Relaxed structures: Cmcm CaSO4(010) on R-3c AlF3(01-12)

1 cell of CaSO4(010) on 2 of AlF3(01-12), with [100] along [20-2-1]; the film is strained by +1.6% and −2.5% in the plane and +0.5% along its normal. The learned potential PET-MAD placed the film on the substrate, for up to three pairs of terminations. DFT then relaxed up to 6 Å on each side of the interface, with the rest of the substrate held and the rest of the film rigid, and the same atoms of each slab alone.

The interface (24 Al, 12 Ca, 72 F, 48 O and 12 S atoms), relaxed in r2SCAN+rVV10:
168
Lattice="4.7951 4.9969 0 -4.7951 4.9969 0 0 0 53.76" pbc="T T F"
F -0.484 1.122 6.91
F -0.484 6.119 6.91
F -3.69 4.502 8.236
F 1.105 4.502 8.236
F 1.519 2.048 8.291
F 1.519 7.045 8.291
Al 0.034 0.986 8.491
Al 0.034 5.983 8.491
Al -2.402 3.463 8.84
Al 2.393 3.463 8.84
F -0.945 2.482 9.002
F -1.369 4.879 8.953
F 3.426 4.879 8.953
F -0.945 7.479 9.002
F 0.468 0.884 10.345
F 0.468 5.881 10.345
F -2.943 3.39 10.485
F 1.852 3.39 10.485
F -1.443 1.811 11.786
F -0.96 4.304 11.783
F 3.835 4.304 11.783
F -1.443 6.808 11.786
Al 0.007 0.793 12.105
Al 0.007 5.79 12.105
Al -2.393 3.288 12.184
Al 2.402 3.288 12.184
F 0.957 2.273 12.502
F -3.354 4.771 12.502
F 1.441 4.771 12.502
F 0.956 7.269 12.502
F -0.484 0.692 13.881
F -1.913 3.191 13.881
F 2.882 3.191 13.881
F -0.485 5.689 13.881
F 1.441 1.61 15.261
F -3.839 4.108 15.261
F 0.956 4.108 15.261
F 1.441 6.607 15.261
Al 0 0.593 15.61
Al -2.398 3.092 15.61
Al 2.398 3.092 15.61
Al 0 5.59 15.61
F -0.956 2.075 15.959
F -1.441 4.573 15.959
F 3.354 4.573 15.959
F -0.956 7.072 15.959
F 1.913 2.993 17.338
F -4.311 5.491 17.338
F 0.484 5.491 17.338
F 1.913 7.99 17.338
F -0.957 3.911 18.718
F -1.441 6.409 18.718
F 3.354 6.409 18.718
F -0.957 8.908 18.718
Al 0 0.395 19.067
Al -2.398 2.894 19.067
Al 2.398 2.894 19.067
Al 0 5.392 19.067
F 0.956 1.877 19.416
F -3.354 4.376 19.416
F 1.441 4.376 19.416
F 0.957 6.874 19.416
F -1.913 2.795 20.796
F -0.484 5.293 20.796
F 4.311 5.293 20.796
F -1.913 7.792 20.796
F 0.954 3.707 22.134
F -3.341 6.196 22.163
F 1.451 6.221 22.195
F 0.964 8.701 22.226
Al 0.003 0.197 22.539
Al 2.396 2.692 22.514
Al 0.009 5.194 22.491
Al -2.386 2.698 22.578
F -0.939 1.688 22.874
F -1.422 4.184 22.898
F 3.344 4.18 22.861
F -0.949 6.672 22.881
F 1.871 2.595 24.229
F 0.547 5.048 24.203
F -4.332 5.134 24.27
F 2.001 7.598 24.351
F -1.003 8.566 25.497
F -1.421 5.962 25.551
F 3.334 6.055 25.74
Al 0.039 5.005 25.862
Al -2.393 7.496 25.938
F -0.969 3.576 25.966
Al 4.762 4.999 26.022
Al 2.367 7.486 26.2
F 0.97 1.476 26.316
F -3.415 3.956 26.351
F 1.399 3.991 26.363
F 0.876 6.436 26.414
F -1.757 7.394 27.513
O 4.241 4.84 27.796
F -2.116 2.375 27.926
O -3.276 5.329 28.943
O -0.271 5.364 29.066
S 0.184 9.777 29.086
O 1.204 3.557 29.626
Ca -1.858 7.022 29.575
O 0.29 8.367 29.558
O 4.157 5.52 30.083
S 0.264 4.533 30.164
Ca 2.409 7.184 30.215
O -0.843 3.866 30.915
O 0.934 5.445 31.161
O -3.08 6.309 31.566
O -1.474 8.088 31.641
Ca 0 9.801 32.34
S -2.34 7.218 32.455
O 3.278 6.491 32.61
O 1.537 8.075 32.584
O 1.538 3.036 33.268
O -1.509 6.425 33.377
Ca 0.045 4.76 33.505
S 2.402 7.286 33.497
O -1.608 3.179 34.389
O 1.612 6.394 34.389
O -4.007 5.681 34.543
O -0.784 8.893 34.545
Ca -2.395 7.286 35.395
S 0.003 9.785 35.416
O 0.882 4.001 35.738
O -0.877 5.572 35.739
O 3.917 5.573 36.3
O 0.884 9.001 36.301
S 0.003 4.786 36.624
Ca 2.398 7.286 36.645
O -0.785 3.896 37.496
O 0.79 5.678 37.496
O -3.181 6.394 37.652
O -1.609 8.179 37.65
S -2.395 7.287 38.523
Ca 0.002 9.785 38.502
O 3.28 6.499 38.845
O 1.521 8.07 38.846
O 1.519 3.075 39.407
O -1.513 6.502 39.408
S 2.4 7.285 39.731
Ca 0.001 4.787 39.752
O -1.608 3.179 40.603
O 1.612 6.394 40.603
O -4.007 5.681 40.757
O -0.784 8.893 40.759
S 0.003 9.785 41.622
Ca -2.396 7.288 41.654
O 0.835 3.951 41.959
O -0.834 5.621 41.958
O 3.92 5.58 42.514
O 0.88 8.995 42.514
S 0.001 4.787 42.845
Ca 2.398 7.286 42.919
O -0.836 3.944 43.722
O 0.838 5.63 43.722
O -3.272 6.484 43.949
O -1.52 8.091 43.949
Ca 0.002 9.786 44.601
S -2.396 7.287 44.853
O 3.256 6.45 45.108
O 1.539 8.118 45.109
O 1.6 3.183 45.701
O -1.597 6.395 45.7
Ca 0 4.79 45.926
S 2.399 7.285 46.016
O -1.544 3.174 46.816
O 1.55 6.402 46.821

The strained slab of Cmcm CaSO4(010) alone (12 Ca, 48 O and 12 S atoms), relaxed in r2SCAN+rVV10:
72
Lattice="4.7951 4.9969 0 -4.7951 4.9969 0 0 0 32" pbc="T T F"
O -3.947 5.674 6.752
O -0.855 8.906 6.758
Ca -2.398 7.288 7.648
S -0.002 9.789 7.557
O 0.797 3.896 7.874
O -0.793 5.687 7.874
O 3.937 5.628 8.466
O 0.857 8.955 8.464
S 0 4.789 8.721
Ca 2.394 7.289 8.973
O -0.88 3.988 9.623
O 0.878 5.589 9.627
O -3.231 6.444 9.851
O -1.557 8.133 9.852
S -2.395 7.289 10.728
Ca -0.001 9.791 10.655
O 3.274 6.499 11.059
O 1.52 8.082 11.059
O 1.563 3.126 11.614
O -1.561 6.454 11.616
Ca 0.001 4.792 11.919
S 2.398 7.291 11.951
O -1.61 3.184 12.816
O 1.61 6.4 12.816
O -4.009 5.686 12.97
O -0.786 8.898 12.972
Ca -2.397 7.292 13.822
S 0.001 9.79 13.843
O 0.88 4.006 14.165
O -0.879 5.577 14.166
O 3.915 5.578 14.727
O 0.882 9.006 14.728
S 0.001 4.792 15.051
Ca 2.396 7.291 15.072
O -0.787 3.901 15.923
O 0.788 5.683 15.923
O -3.183 6.4 16.079
O -1.611 8.184 16.077
Ca 0 9.79 16.929
S -2.397 7.292 16.95
O 3.278 6.505 17.272
O 1.519 8.076 17.273
O 1.517 3.08 17.834
O -1.515 6.508 17.835
Ca -0.001 4.793 18.179
S 2.398 7.29 18.158
O -1.61 3.184 19.03
O 1.61 6.4 19.03
O -4.009 5.686 19.184
O -0.786 8.898 19.186
S 0.001 9.791 20.049
Ca -2.398 7.293 20.081
O 0.833 3.957 20.386
O -0.836 5.627 20.385
O 3.918 5.585 20.941
O 0.878 9 20.942
S -0.001 4.792 21.273
Ca 2.396 7.291 21.346
O -0.838 3.949 22.149
O 0.836 5.635 22.149
O -3.274 6.489 22.376
O -1.522 8.096 22.377
Ca 0 9.791 23.028
S -2.398 7.293 23.28
O 3.254 6.455 23.535
O 1.537 8.123 23.536
O 1.598 3.188 24.128
O -1.599 6.4 24.127
Ca -0.002 4.795 24.353
S 2.397 7.291 24.443
O -1.546 3.179 25.243
O 1.548 6.408 25.248
